Relaxed crystal structures

LaInSb2 (Cmcm), relaxed in r2SCAN:
{"group": "Cmcm", "cell": {"a": 4.315, "b": 25.744, "c": 4.556}, "sites": [["La", "4c", 0, 0.85, 0.25], ["In", "4c", 0, 0.0318, 0.25], ["Sb", "4c", 0, 0.6067, 0.25], ["Sb", "4c", 0, 0.2491, 0.25]]}

LaInBi2 (Cmcm), relaxed in r2SCAN:
{"group": "Cmcm", "cell": {"a": 4.48, "b": 24.565, "c": 4.808}, "sites": [["La", "4c", 0, 0.8577, 0.25], ["In", "4c", 0, 0.0277, 0.25], ["Bi", "4c", 0, 0.608, 0.25], ["Bi", "4c", 0, 0.2483, 0.25]]}

AcInSb2 (Cmcm), relaxed in r2SCAN:
{"group": "Cmcm", "cell": {"a": 4.387, "b": 26.267, "c": 4.67}, "sites": [["Ac", "4c", 0, 0.8518, 0.25], ["In", "4c", 0, 0.0296, 0.25], ["Sb", "4c", 0, 0.6021, 0.25], ["Sb", "4c", 0, 0.2488, 0.25]]}

LaInSb2 (P4/nmm), relaxed in r2SCAN:
{"group": "P4/nmm", "origin": 2, "cell": {"a": 4.456, "c": 12.089}, "sites": [["La", "2c", 0.25, 0.25, 0.2123], ["In", "2b", 0.75, 0.25, 0.5], ["Sb", "2a", 0.75, 0.25, 0], ["Sb", "2c", 0.25, 0.25, 0.7113]]}

LaInSb2 (I41/amd), relaxed in r2SCAN:
{"group": "I4_1/amd", "origin": 2, "cell": {"a": 4.414, "c": 52.002}, "sites": [["La", "8e", 0, 0.25, 0.0758], ["In", "8e", 0, 0.25, 0.9832], ["Sb", "8e", 0, 0.25, 0.5532], ["Sb", "4a", 0, 0.75, 0.125], ["Sb", "4b", 0, 0.25, 0.375]]}
